Relaxed structures from a DFT study of these cases:
- a 2-atom Al cluster on Si(111), with one H on each top Si atom
- a single Al adatom on Si(111), with one H on each top Si atom
- a 3-atom Al cluster on Si(111), with one H on each top Si atom
- a 4-atom Al cluster on Si(111), with one H on each top Si atom
- a 5-atom Al cluster on Si(111), with one H on each top Si atom
- a 6-atom Al cluster on Si(111), with one H on each top Si atom

They can include metastable forms and reference structures, such as a clean host or a free molecule. Learned potentials proposed many of the starting structures, and made any amorphous part.

A slab (Al4H18Si54), relaxed in r2SCAN+rVV10 with the first 27 atoms held:
76
Lattice="11.531 0 0 -5.7655 9.9861 0 0 0 28.5" pbc="T T F"
H 1.922 1.11 2
H 5.766 1.11 2
H 9.609 1.11 2
H 0 4.438 2
H 3.844 4.438 2
H 7.687 4.438 2
H -1.922 7.767 2
H 1.922 7.767 2
H 5.766 7.767 2
Si 1.922 1.11 3.496
Si 5.766 1.11 3.496
Si 9.609 1.11 3.496
Si 0 4.438 3.496
Si 3.844 4.438 3.496
Si 7.687 4.438 3.496
Si -1.922 7.767 3.496
Si 1.922 7.767 3.496
Si 5.766 7.767 3.496
Si 0 0 4.28
Si 3.844 0 4.28
Si 7.687 0 4.28
Si -1.922 3.329 4.28
Si 1.922 3.329 4.28
Si 5.766 3.329 4.28
Si -3.844 6.657 4.28
Si 0 6.657 4.28
Si 3.844 6.657 4.28
Si 1.922 3.33 6.633
Si 5.763 3.326 6.629
Si 9.61 3.316 6.618
Si -3.838 6.652 6.63
Si 0.003 6.66 6.625
Si 3.85 6.654 6.636
Si -5.762 9.984 6.63
Si -1.919 9.985 6.631
Si 1.915 9.98 6.626
Si 0 2.219 7.419
Si 3.842 2.219 7.42
Si 7.687 2.216 7.396
Si -1.913 5.53 7.385
Si 5.774 5.541 7.427
Si 1.921 5.551 7.418
Si -3.842 8.874 7.412
Si -0.001 8.874 7.424
Si 3.843 8.878 7.408
Si 7.674 2.266 9.737
Si -1.943 5.576 9.725
Si -0.008 2.22 9.778
Si 3.844 2.219 9.774
Si 5.77 5.529 9.798
Si 1.921 5.562 9.775
Si -3.811 8.879 9.763
Si -0.031 8.871 9.777
Si 3.803 8.905 9.765
Si 5.76 7.791 10.443
Si 1.918 1.111 10.536
Si 5.776 1.115 10.521
Si 9.58 1.141 10.525
Si -0.031 4.463 10.477
Si 1.898 7.778 10.541
Si 3.829 4.436 10.55
Si 7.717 4.483 10.616
Si -1.935 7.753 10.601
H 1.921 1.102 12.032
H 5.785 1.126 12.018
H 9.568 1.13 12.022
H 3.814 4.432 12.046
H -0.05 4.451 12.038
H 5.781 7.747 12.007
H 1.922 7.776 12.037
H 7.615 3.664 12.062
Al 7.025 6.425 12.851
Al -1.95 7 12.932
Al 8.304 4.372 13.507
H -3.456 7.728 13.462
Al -0.665 4.915 13.906

A slab (Al4H18Si54), relaxed in r2SCAN+rVV10 with the first 27 atoms held:
76
Lattice="11.531 0 0 -5.7655 9.9861 0 0 0 28.5" pbc="T T F"
H 1.922 1.11 2
H 5.766 1.11 2
H 9.609 1.11 2
H 0 4.438 2
H 3.844 4.438 2
H 7.687 4.438 2
H -1.922 7.767 2
H 1.922 7.767 2
H 5.766 7.767 2
Si 1.922 1.11 3.496
Si 5.766 1.11 3.496
Si 9.609 1.11 3.496
Si 0 4.438 3.496
Si 3.844 4.438 3.496
Si 7.687 4.438 3.496
Si -1.922 7.767 3.496
Si 1.922 7.767 3.496
Si 5.766 7.767 3.496
Si 0 0 4.28
Si 3.844 0 4.28
Si 7.687 0 4.28
Si -1.922 3.329 4.28
Si 1.922 3.329 4.28
Si 5.766 3.329 4.28
Si -3.844 6.657 4.28
Si 0 6.657 4.28
Si 3.844 6.657 4.28
Si 0 0.009 6.635
Si 3.844 0.008 6.632
Si 1.921 3.345 6.632
Si 5.774 3.33 6.623
Si 9.603 3.33 6.624
Si -0.004 6.66 6.624
Si 3.848 6.659 6.626
Si 7.685 6.655 6.629
Si 1.923 9.984 6.633
Si -0.005 2.235 7.413
Si 3.848 2.235 7.403
Si 7.688 2.215 7.421
Si -1.921 5.545 7.404
Si 5.763 5.543 7.413
Si 1.921 5.568 7.412
Si -3.843 8.877 7.409
Si -0.003 8.876 7.415
Si 3.846 8.875 7.418
Si -1.874 5.493 9.748
Si -0.02 2.24 9.776
Si 7.687 2.214 9.775
Si 3.864 2.256 9.759
Si 1.928 5.537 9.779
Si 5.723 5.488 9.762
Si -3.842 8.803 9.766
Si -0.012 8.874 9.77
Si 3.856 8.868 9.775
Si 1.93 1.086 10.402
Si 5.759 1.105 10.536
Si 9.608 1.098 10.544
Si 7.693 4.442 10.514
Si -1.906 7.714 10.527
Si 5.754 7.715 10.532
Si 1.918 7.756 10.493
Si 0.074 4.429 10.683
Si 3.774 4.438 10.713
H 5.75 1.105 12.033
H 9.612 1.098 12.04
H 1.955 1.219 11.975
H 7.698 4.448 12.012
H -0.561 5.217 12.026
H 4.355 5.407 12.009
H -1.921 7.73 12.023
H 5.778 7.744 12.027
H 1.909 7.796 12.055
Al 1.984 3.061 12.537
Al 0.484 4.831 13.357
Al 3.397 4.915 13.351
Al 1.881 7.027 13.929

A slab (Al4H18Si54), relaxed in r2SCAN+rVV10 with the first 27 atoms held:
76
Lattice="11.531 0 0 -5.7655 9.9861 0 0 0 28.5" pbc="T T F"
H 1.922 1.11 2
H 5.766 1.11 2
H 9.609 1.11 2
H 0 4.438 2
H 3.844 4.438 2
H 7.687 4.438 2
H -1.922 7.767 2
H 1.922 7.767 2
H 5.766 7.767 2
Si 1.922 1.11 3.496
Si 5.766 1.11 3.496
Si 9.609 1.11 3.496
Si 0 4.438 3.496
Si 3.844 4.438 3.496
Si 7.687 4.438 3.496
Si -1.922 7.767 3.496
Si 1.922 7.767 3.496
Si 5.766 7.767 3.496
Si 0 0 4.28
Si 3.844 0 4.28
Si 7.687 0 4.28
Si -1.922 3.329 4.28
Si 1.922 3.329 4.28
Si 5.766 3.329 4.28
Si -3.844 6.657 4.28
Si 0 6.657 4.28
Si 3.844 6.657 4.28
Si 3.84 0.005 6.63
Si 7.69 0.007 6.632
Si 1.924 3.325 6.626
Si 5.763 3.317 6.643
Si 9.603 3.325 6.628
Si -0.001 6.662 6.618
Si 3.847 6.654 6.627
Si 7.686 6.654 6.627
Si 5.766 9.984 6.627
Si -0.001 2.22 7.398
Si 3.836 2.216 7.444
Si 7.688 2.218 7.45
Si -1.916 5.548 7.394
Si 1.917 5.548 7.391
Si 5.767 5.541 7.417
Si -3.844 8.872 7.408
Si 0 8.882 7.399
Si 3.844 8.873 7.408
Si 0.001 2.214 9.742
Si -1.905 5.553 9.738
Si 1.906 5.553 9.734
Si 0.002 8.884 9.746
Si 3.829 2.197 9.832
Si 7.703 2.206 9.835
Si 5.776 5.54 9.777
Si -3.844 8.861 9.757
Si 3.847 8.86 9.757
Si 1.89 1.083 10.54
Si 9.641 1.083 10.536
Si 0.002 4.429 10.512
Si 3.828 4.445 10.489
Si 7.715 4.447 10.521
Si -1.913 7.766 10.517
Si 1.917 7.766 10.517
Si 5.767 7.758 10.529
Si 5.764 1.115 10.575
H 1.815 1.054 12.032
H 9.718 1.059 12.028
H 0.004 4.436 12.008
H 7.798 4.534 12.034
H 3.725 4.574 12.016
H -1.909 7.757 12.013
H 1.913 7.753 12.013
H 5.766 7.763 12.025
H 5.793 0.392 12.07
Al 5.744 1.643 13.247
Al 3.743 3.186 13.504
Al 7.918 2.918 13.675
Al 5.854 4.063 14.627

A slab (Al4H18Si54), relaxed in r2SCAN+rVV10 with the first 27 atoms held:
76
Lattice="11.531 0 0 -5.7655 9.9861 0 0 0 28.5" pbc="T T F"
H 1.922 1.11 2
H 5.766 1.11 2
H 9.609 1.11 2
H 0 4.438 2
H 3.844 4.438 2
H 7.687 4.438 2
H -1.922 7.767 2
H 1.922 7.767 2
H 5.766 7.767 2
Si 1.922 1.11 3.496
Si 5.766 1.11 3.496
Si 9.609 1.11 3.496
Si 0 4.438 3.496
Si 3.844 4.438 3.496
Si 7.687 4.438 3.496
Si -1.922 7.767 3.496
Si 1.922 7.767 3.496
Si 5.766 7.767 3.496
Si 0 0 4.28
Si 3.844 0 4.28
Si 7.687 0 4.28
Si -1.922 3.329 4.28
Si 1.922 3.329 4.28
Si 5.766 3.329 4.28
Si -3.844 6.657 4.28
Si 0 6.657 4.28
Si 3.844 6.657 4.28
Si -0.007 0.012 6.62
Si 3.851 0.003 6.625
Si 7.682 0.003 6.63
Si -1.921 3.336 6.634
Si 1.923 3.326 6.632
Si 5.755 3.323 6.638
Si 7.695 6.634 6.619
Si -0.001 6.656 6.632
Si 3.843 6.659 6.632
Si -3.849 8.861 7.335
Si -0.003 2.225 7.417
Si 3.836 2.213 7.442
Si 7.687 2.223 7.414
Si 1.923 5.547 7.416
Si 5.765 5.549 7.415
Si -1.917 5.552 7.444
Si 0.001 8.873 7.418
Si 3.844 8.883 7.409
Si -3.769 8.934 9.663
Si 0.03 2.224 9.765
Si 3.81 2.19 9.804
Si 7.694 2.231 9.768
Si 1.928 5.549 9.767
Si 5.775 5.525 9.776
Si -1.913 5.613 9.812
Si -0.005 8.865 9.771
Si 3.831 8.919 9.768
Si 5.804 7.801 10.387
Si 5.77 1.104 10.518
Si 9.628 1.149 10.534
Si 0.005 4.447 10.534
Si 3.838 4.43 10.544
Si 7.708 4.449 10.539
Si 1.93 7.767 10.533
Si 1.894 1.093 10.651
Si -1.921 7.835 10.684
H 5.781 1.065 12.034
H 9.619 1.131 12.03
H 0.051 4.43 12.027
H 7.645 4.411 12.032
H 3.851 4.473 12.039
H 1.941 7.769 12.03
H 5.875 7.89 11.959
Al -4.026 8.779 12.452
Al 2.198 1.274 13.144
Al -2.186 6.968 13.151
Al -1.626 9.353 13.175
H 0.913 0.047 13.374
H -1.892 5.428 13.414

A slab (Al4H18Si54), relaxed in PBEsol with the first 27 atoms held:
76
Lattice="11.531 0 0 -5.7655 9.9861 0 0 0 28.5" pbc="T T F"
H 1.922 1.11 2
H 5.766 1.11 2
H 9.609 1.11 2
H 0 4.438 2
H 3.844 4.438 2
H 7.687 4.438 2
H -1.922 7.767 2
H 1.922 7.767 2
H 5.766 7.767 2
Si 1.922 1.11 3.496
Si 5.766 1.11 3.496
Si 9.609 1.11 3.496
Si 0 4.438 3.496
Si 3.844 4.438 3.496
Si 7.687 4.438 3.496
Si -1.922 7.767 3.496
Si 1.922 7.767 3.496
Si 5.766 7.767 3.496
Si 0 0 4.28
Si 3.844 0 4.28
Si 7.687 0 4.28
Si -1.922 3.329 4.28
Si 1.922 3.329 4.28
Si 5.766 3.329 4.28
Si -3.844 6.657 4.28
Si 0 6.657 4.28
Si 3.844 6.657 4.28
Si -0.003 0.007 6.632
Si 3.841 0.01 6.626
Si 7.69 0 6.628
Si 1.918 3.332 6.631
Si 5.757 3.324 6.631
Si 9.609 3.324 6.629
Si 7.683 6.64 6.609
Si -0.006 6.66 6.617
Si 3.845 6.654 6.623
Si 0.001 2.227 7.439
Si 3.832 2.225 7.441
Si 7.683 2.218 7.415
Si -1.922 5.546 7.392
Si 5.765 5.544 7.402
Si 1.913 5.555 7.391
Si -3.843 8.859 7.361
Si -0.005 8.879 7.395
Si 3.845 8.871 7.414
Si -1.901 5.529 9.735
Si 1.975 5.521 9.736
Si 5.761 5.516 9.743
Si -3.832 8.801 9.694
Si -0.007 8.886 9.74
Si -0.01 2.23 9.81
Si 7.689 2.221 9.766
Si 3.86 2.285 9.821
Si 3.865 8.872 9.768
Si 1.925 1.044 10.412
Si 1.921 7.747 10.437
Si 5.769 1.11 10.541
Si 9.599 1.1 10.543
Si 7.7 4.444 10.513
Si 0.047 4.468 10.528
Si -1.904 7.742 10.497
Si 5.777 7.732 10.508
Si 3.851 4.5 10.679
H 1.953 0.869 11.952
H 5.802 1.065 12.048
H 9.586 1.093 12.049
H 7.704 4.451 12.021
H 1.838 7.707 12.005
H 5.811 7.744 12.016
H -1.931 7.758 12.005
H -0.228 4.534 12.082
Al 2.736 2.657 12.58
Al 3.648 4.906 13.141
Al 0.905 4.086 13.594
H 3.479 6.657 13.565
Al 1.689 6.622 13.675

A slab (Al4H18Si54), relaxed in rev-vdW-DF2 with the first 27 atoms held:
76
Lattice="11.531 0 0 -5.7655 9.9861 0 0 0 28.5" pbc="T T F"
H 1.922 1.11 2
H 5.766 1.11 2
H 9.609 1.11 2
H 0 4.438 2
H 3.844 4.438 2
H 7.687 4.438 2
H -1.922 7.767 2
H 1.922 7.767 2
H 5.766 7.767 2
Si 1.922 1.11 3.496
Si 5.766 1.11 3.496
Si 9.609 1.11 3.496
Si 0 4.438 3.496
Si 3.844 4.438 3.496
Si 7.687 4.438 3.496
Si -1.922 7.767 3.496
Si 1.922 7.767 3.496
Si 5.766 7.767 3.496
Si 0 0 4.28
Si 3.844 0 4.28
Si 7.687 0 4.28
Si -1.922 3.329 4.28
Si 1.922 3.329 4.28
Si 5.766 3.329 4.28
Si -3.844 6.657 4.28
Si 0 6.657 4.28
Si 3.844 6.657 4.28
Si 3.843 0.009 6.628
Si 7.686 0.005 6.637
Si -1.919 3.327 6.64
Si 1.927 3.327 6.635
Si 5.763 3.329 6.639
Si -0.004 6.657 6.629
Si 3.836 6.653 6.641
Si 7.679 6.652 6.637
Si 5.762 9.985 6.641
Si 0.006 2.219 7.436
Si 3.845 2.218 7.436
Si 7.687 2.223 7.438
Si -1.925 5.55 7.423
Si 1.908 5.546 7.425
Si 5.758 5.547 7.444
Si -3.839 8.876 7.413
Si -0.005 8.876 7.405
Si 3.836 8.874 7.438
Si 0.019 2.215 9.8
Si 7.687 2.223 9.8
Si 3.866 2.257 9.793
Si 1.99 5.505 9.79
Si 5.727 5.503 9.812
Si -1.923 5.551 9.781
Si -3.792 8.898 9.771
Si 0.025 8.871 9.754
Si 3.848 8.898 9.812
Si 0.023 4.455 10.505
Si 1.947 7.73 10.532
Si 5.795 7.769 10.469
Si 1.955 1.123 10.562
Si 5.767 1.098 10.553
Si 9.616 1.131 10.581
Si 7.691 4.445 10.572
Si -1.888 7.766 10.55
Si 3.841 4.425 10.748
H 5.831 7.785 12.03
H 1.943 1.085 12.069
H 5.772 1.072 12.06
H 9.617 1.128 12.087
H 7.721 4.444 12.079
H 0.022 4.468 12.057
H -1.889 7.777 12.058
H 1.547 8.023 12.054
Al 4.542 6.432 12.859
Al 3.34 4.266 13.218
Al 2.027 6.951 13.454
H 3.504 7.856 13.507
Al 0.815 4.642 14.025

A slab (Al4H18Si54), relaxed in PBEsol with the first 27 atoms held:
76
Lattice="11.531 0 0 -5.7655 9.9861 0 0 0 28.5" pbc="T T F"
H 1.922 1.11 2
H 5.766 1.11 2
H 9.609 1.11 2
H 0 4.438 2
H 3.844 4.438 2
H 7.687 4.438 2
H -1.922 7.767 2
H 1.922 7.767 2
H 5.766 7.767 2
Si 1.922 1.11 3.496
Si 5.766 1.11 3.496
Si 9.609 1.11 3.496
Si 0 4.438 3.496
Si 3.844 4.438 3.496
Si 7.687 4.438 3.496
Si -1.922 7.767 3.496
Si 1.922 7.767 3.496
Si 5.766 7.767 3.496
Si 0 0 4.28
Si 3.844 0 4.28
Si 7.687 0 4.28
Si -1.922 3.329 4.28
Si 1.922 3.329 4.28
Si 5.766 3.329 4.28
Si -3.844 6.657 4.28
Si 0 6.657 4.28
Si 3.844 6.657 4.28
Si 0.002 0 6.627
Si 3.849 0.001 6.628
Si 1.923 3.324 6.627
Si 5.763 3.336 6.625
Si 9.604 3.327 6.628
Si -3.84 6.659 6.628
Si -0.01 6.657 6.622
Si 3.838 6.667 6.621
Si 1.917 9.984 6.622
Si -0.002 2.22 7.409
Si 3.848 2.221 7.416
Si 7.679 2.214 7.4
Si -1.924 5.544 7.42
Si 1.919 5.548 7.385
Si 5.757 5.559 7.399
Si -3.84 8.879 7.411
Si 0.002 8.871 7.409
Si 3.841 8.884 7.409
Si 7.658 2.23 9.74
Si 1.924 5.549 9.731
Si 5.815 5.563 9.75
Si -0.001 2.214 9.758
Si 3.883 2.172 9.773
Si -1.902 5.55 9.773
Si -3.827 8.875 9.762
Si 0.014 8.894 9.755
Si 3.843 8.886 9.759
Si 3.874 4.424 10.438
Si 1.927 1.11 10.516
Si 9.587 1.127 10.504
Si 0.019 4.433 10.512
Si -1.899 7.773 10.52
Si 1.927 7.763 10.507
Si 5.771 7.781 10.513
Si 5.792 1.088 10.624
Si 7.724 4.438 10.552
H 5.567 3.865 11.784
H 1.93 1.113 12.026
H 9.576 1.134 12.015
H 0.037 4.439 12.021
H 3.425 4.48 12.014
H 1.927 7.748 12.015
H -1.904 7.782 12.028
H 5.773 7.767 12.021
Al 7.03 3.846 12.836
Al 5.878 1.283 13.095
Al 4.543 3.677 13.205
H 0.278 9.887 13.89
Al 6.022 3.033 15.282

A slab (Al4H18Si54), relaxed in rev-vdW-DF2 with the first 27 atoms held:
76
Lattice="11.531 0 0 -5.7655 9.9861 0 0 0 28.5" pbc="T T F"
H 1.922 1.11 2
H 5.766 1.11 2
H 9.609 1.11 2
H 0 4.438 2
H 3.844 4.438 2
H 7.687 4.438 2
H -1.922 7.767 2
H 1.922 7.767 2
H 5.766 7.767 2
Si 1.922 1.11 3.496
Si 5.766 1.11 3.496
Si 9.609 1.11 3.496
Si 0 4.438 3.496
Si 3.844 4.438 3.496
Si 7.687 4.438 3.496
Si -1.922 7.767 3.496
Si 1.922 7.767 3.496
Si 5.766 7.767 3.496
Si 0 0 4.28
Si 3.844 0 4.28
Si 7.687 0 4.28
Si -1.922 3.329 4.28
Si 1.922 3.329 4.28
Si 5.766 3.329 4.28
Si -3.844 6.657 4.28
Si 0 6.657 4.28
Si 3.844 6.657 4.28
Si 3.841 0.003 6.637
Si 7.689 0.006 6.64
Si 1.925 3.326 6.633
Si 5.765 3.315 6.649
Si 9.603 3.326 6.635
Si -3.843 6.655 6.634
Si 0 6.665 6.629
Si 3.845 6.654 6.634
Si 5.766 9.984 6.635
Si 0 2.221 7.413
Si -1.916 5.548 7.414
Si 1.916 5.548 7.411
Si 5.767 5.541 7.425
Si -3.844 8.872 7.427
Si 0 8.886 7.426
Si 3.843 8.872 7.425
Si 3.837 2.213 7.455
Si 7.691 2.217 7.467
Si 0.002 2.215 9.763
Si 3.84 2.19 9.843
Si 5.773 5.54 9.788
Si -1.907 5.555 9.767
Si 1.906 5.554 9.763
Si -3.843 8.861 9.785
Si 0.001 8.905 9.784
Si 3.844 8.858 9.781
Si 7.693 2.2 9.86
Si 0 4.429 10.546
Si 3.832 4.438 10.511
Si 7.707 4.445 10.544
Si 1.894 1.087 10.568
Si 9.641 1.084 10.562
Si -1.91 7.77 10.554
Si 1.913 7.768 10.553
Si 5.766 7.756 10.559
Si 5.766 1.129 10.665
H 3.77 4.543 12.05
H 1.829 1.07 12.071
H 9.72 1.061 12.066
H 0.003 4.432 12.053
H 7.76 4.547 12.071
H 1.919 7.749 12.06
H -1.915 7.754 12.061
H 5.765 7.752 12.067
H 5.85 0.31 12.157
Al 5.787 1.489 13.406
Al 7.98 2.896 13.642
Al 3.77 3.11 13.56
Al 5.918 4.244 14.482

A slab (Al5H18Si54, net moment 1 μB), relaxed in r2SCAN+rVV10 with the first 27 atoms held:
77
Lattice="11.531 0 0 -5.7655 9.9861 0 0 0 28.5" pbc="T T F"
H 1.922 1.11 2
H 5.766 1.11 2
H 9.609 1.11 2
H 0 4.438 2
H 3.844 4.438 2
H 7.687 4.438 2
H -1.922 7.767 2
H 1.922 7.767 2
H 5.766 7.767 2
Si 1.922 1.11 3.496
Si 5.766 1.11 3.496
Si 9.609 1.11 3.496
Si 0 4.438 3.496
Si 3.844 4.438 3.496
Si 7.687 4.438 3.496
Si -1.922 7.767 3.496
Si 1.922 7.767 3.496
Si 5.766 7.767 3.496
Si 0 0 4.28
Si 3.844 0 4.28
Si 7.687 0 4.28
Si -1.922 3.329 4.28
Si 1.922 3.329 4.28
Si 5.766 3.329 4.28
Si -3.844 6.657 4.28
Si 0 6.657 4.28
Si 3.844 6.657 4.28
Si 3.84 0.003 6.633
Si 7.688 0 6.63
Si 11.525 0.003 6.631
Si -1.924 3.333 6.634
Si 1.918 3.331 6.634
Si 5.762 3.331 6.634
Si -0.004 6.657 6.635
Si 3.839 6.66 6.633
Si 7.685 6.659 6.635
Si -0.006 2.222 7.426
Si 3.837 2.223 7.43
Si 7.683 2.22 7.42
Si -1.928 5.552 7.439
Si 1.916 5.552 7.429
Si 5.758 5.552 7.427
Si -3.853 8.882 7.423
Si -0.002 8.881 7.419
Si 3.839 8.879 7.431
Si -0.01 2.224 9.78
Si 3.834 2.226 9.786
Si 7.68 2.214 9.773
Si -1.926 5.553 9.802
Si 1.913 5.553 9.785
Si 5.748 5.557 9.782
Si -3.862 8.889 9.775
Si 0.001 8.887 9.771
Si 3.836 8.88 9.789
Si 7.667 4.435 10.521
Si -1.932 7.793 10.516
Si 1.909 1.119 10.555
Si 5.753 1.117 10.55
Si 9.6 1.116 10.556
Si -0.004 4.44 10.558
Si 3.831 4.444 10.559
Si 1.91 7.772 10.556
Si 5.756 7.774 10.561
H 5.758 1.113 12.047
H 7.632 4.403 12.039
H -1.927 7.837 12.027
H 1.905 1.115 12.052
H 9.593 1.126 12.052
H 0.012 4.429 12.057
H 3.832 4.447 12.055
H 1.897 7.777 12.053
H 5.76 7.774 12.056
Al 7.677 3.942 14.305
Al -2.008 8.472 14.295
Al -1.321 4.222 14.725
Al -0.392 6.508 14.74
Al -3.135 6.288 14.803

A slab (Al5H18Si54, net moment 1 μB), relaxed in r2SCAN+rVV10 with the first 27 atoms held:
77
Lattice="11.531 0 0 -5.7655 9.9861 0 0 0 28.5" pbc="T T F"
H 1.922 1.11 2
H 5.766 1.11 2
H 9.609 1.11 2
H 0 4.438 2
H 3.844 4.438 2
H 7.687 4.438 2
H -1.922 7.767 2
H 1.922 7.767 2
H 5.766 7.767 2
Si 1.922 1.11 3.496
Si 5.766 1.11 3.496
Si 9.609 1.11 3.496
Si 0 4.438 3.496
Si 3.844 4.438 3.496
Si 7.687 4.438 3.496
Si -1.922 7.767 3.496
Si 1.922 7.767 3.496
Si 5.766 7.767 3.496
Si 0 0 4.28
Si 3.844 0 4.28
Si 7.687 0 4.28
Si -1.922 3.329 4.28
Si 1.922 3.329 4.28
Si 5.766 3.329 4.28
Si -3.844 6.657 4.28
Si 0 6.657 4.28
Si 3.844 6.657 4.28
Si -0.002 0.002 6.633
Si 3.841 0.002 6.634
Si 7.685 0.003 6.632
Si 1.919 3.331 6.633
Si 5.763 3.33 6.635
Si 9.606 3.33 6.635
Si -3.846 6.661 6.634
Si 0.001 6.659 6.631
Si 3.838 6.66 6.63
Si -0.004 2.223 7.426
Si 3.838 2.223 7.427
Si 7.682 2.221 7.434
Si -1.923 5.553 7.422
Si 1.917 5.55 7.43
Si 5.757 5.553 7.419
Si -3.849 8.881 7.429
Si -0.003 8.879 7.422
Si 3.839 8.878 7.422
Si -0.006 2.223 9.78
Si 3.833 2.225 9.783
Si 7.682 2.214 9.795
Si -1.917 5.563 9.776
Si 1.917 5.553 9.788
Si 5.744 5.563 9.772
Si -3.851 8.885 9.785
Si -0.004 8.878 9.775
Si 3.836 8.88 9.774
Si 5.748 1.109 10.543
Si 9.609 1.108 10.549
Si 7.676 4.457 10.49
Si 1.912 1.117 10.556
Si -0.008 4.442 10.552
Si 3.835 4.443 10.558
Si -1.929 7.781 10.551
Si 1.914 7.775 10.553
Si 5.755 7.778 10.552
H 9.627 1.095 12.048
H 7.666 4.481 12.013
H -1.924 7.781 12.047
H 1.911 7.785 12.049
H 5.747 7.774 12.048
H 1.908 1.119 12.052
H 5.731 1.088 12.051
H -0.019 4.441 12.051
H 3.841 4.447 12.054
Al 7.719 5.234 14.022
Al 9.52 3.418 14.452
Al 6.171 0.653 14.611
Al 8.686 1.122 14.842
Al 6.781 3.058 14.883

A slab (Al5H18Si54, net moment 1 μB), relaxed in r2SCAN+rVV10 with the first 27 atoms held:
77
Lattice="11.531 0 0 -5.7655 9.9861 0 0 0 28.5" pbc="T T F"
H 1.922 1.11 2
H 5.766 1.11 2
H 9.609 1.11 2
H 0 4.438 2
H 3.844 4.438 2
H 7.687 4.438 2
H -1.922 7.767 2
H 1.922 7.767 2
H 5.766 7.767 2
Si 1.922 1.11 3.496
Si 5.766 1.11 3.496
Si 9.609 1.11 3.496
Si 0 4.438 3.496
Si 3.844 4.438 3.496
Si 7.687 4.438 3.496
Si -1.922 7.767 3.496
Si 1.922 7.767 3.496
Si 5.766 7.767 3.496
Si 0 0 4.28
Si 3.844 0 4.28
Si 7.687 0 4.28
Si -1.922 3.329 4.28
Si 1.922 3.329 4.28
Si 5.766 3.329 4.28
Si -3.844 6.657 4.28
Si 0 6.657 4.28
Si 3.844 6.657 4.28
Si -0.003 0.006 6.635
Si 3.842 0.003 6.63
Si 7.686 0.003 6.634
Si 1.92 3.328 6.636
Si 5.76 3.329 6.636
Si 9.608 3.327 6.635
Si -0.006 6.664 6.628
Si 3.843 6.661 6.633
Si 7.676 6.655 6.624
Si -0.002 2.225 7.447
Si 3.837 2.217 7.437
Si 7.682 2.223 7.43
Si 5.76 5.549 7.433
Si -1.932 5.553 7.406
Si 1.912 5.554 7.411
Si -3.848 8.875 7.409
Si -0.005 8.883 7.426
Si 3.841 8.881 7.428
Si -0.006 2.219 9.821
Si 3.842 2.247 9.797
Si 7.681 2.227 9.785
Si -1.931 5.563 9.753
Si 1.957 5.555 9.763
Si 5.766 5.557 9.79
Si -3.844 8.868 9.757
Si -0.004 8.887 9.78
Si 3.846 8.886 9.784
Si 1.927 1.09 10.535
Si 7.691 4.449 10.549
Si 0.005 4.472 10.491
Si -1.925 7.773 10.544
Si 1.918 7.774 10.534
Si 5.756 1.12 10.556
Si 9.59 1.114 10.569
Si 3.865 4.46 10.6
Si 5.765 7.777 10.554
H 7.705 4.457 12.045
H -0.129 4.629 12.025
H -1.94 7.764 12.039
H 1.917 7.754 12.042
H 5.773 7.79 12.05
H 1.88 0.944 12.072
H 5.76 1.117 12.052
H 9.576 1.104 12.064
H 2.01 3.202 12.213
Al 3.133 4.337 12.926
Al 1.545 2.366 13.666
Al 0.006 4.542 13.973
Al 1.75 6.435 14.373
Al 2.495 4.205 15.374

A slab (Al5H18Si54, net moment 1 μB), relaxed in r2SCAN+rVV10 with the first 27 atoms held:
77
Lattice="11.531 0 0 -5.7655 9.9861 0 0 0 28.5" pbc="T T F"
H 1.922 1.11 2
H 5.766 1.11 2
H 9.609 1.11 2
H 0 4.438 2
H 3.844 4.438 2
H 7.687 4.438 2
H -1.922 7.767 2
H 1.922 7.767 2
H 5.766 7.767 2
Si 1.922 1.11 3.496
Si 5.766 1.11 3.496
Si 9.609 1.11 3.496
Si 0 4.438 3.496
Si 3.844 4.438 3.496
Si 7.687 4.438 3.496
Si -1.922 7.767 3.496
Si 1.922 7.767 3.496
Si 5.766 7.767 3.496
Si 0 0 4.28
Si 3.844 0 4.28
Si 7.687 0 4.28
Si -1.922 3.329 4.28
Si 1.922 3.329 4.28
Si 5.766 3.329 4.28
Si -3.844 6.657 4.28
Si 0 6.657 4.28
Si 3.844 6.657 4.28
Si -0.002 0.003 6.634
Si 3.842 0.002 6.634
Si 7.68 0.006 6.63
Si 1.918 3.33 6.635
Si 5.763 3.339 6.635
Si 9.605 3.331 6.635
Si -0.007 6.65 6.633
Si -3.841 6.661 6.632
Si 3.837 6.663 6.63
Si -0.006 2.223 7.432
Si 3.84 2.225 7.427
Si 7.68 2.224 7.428
Si -1.93 5.548 7.443
Si 1.917 5.55 7.428
Si 5.76 5.565 7.419
Si -3.847 8.88 7.429
Si -0.005 8.871 7.418
Si 3.834 8.884 7.416
Si -0.009 2.223 9.789
Si 3.837 2.214 9.787
Si 7.687 2.243 9.783
Si -1.943 5.537 9.805
Si 1.917 5.547 9.786
Si 5.798 5.558 9.774
Si -0.007 8.849 9.771
Si -3.847 8.882 9.786
Si 3.831 8.886 9.765
Si 5.768 1.092 10.495
Si 3.867 4.449 10.506
Si 5.748 7.783 10.535
Si 1.909 1.113 10.561
Si 9.595 1.113 10.552
Si -0.008 4.441 10.562
Si 7.676 4.434 10.633
Si -1.935 7.762 10.561
Si 1.922 7.768 10.553
H 5.753 1.118 12.031
H 9.591 1.104 12.049
H 3.799 4.478 12.05
H 1.919 7.782 12.049
H 5.708 7.821 12.034
H 1.911 1.112 12.057
H -0.003 4.438 12.059
H -1.924 7.787 12.058
Al 7.336 4.476 13.075
H 7.149 6.213 13.265
Al 5.652 2.492 13.787
Al 3.897 4.585 14.072
Al 5.826 6.376 14.447
Al 6.566 4.044 15.477
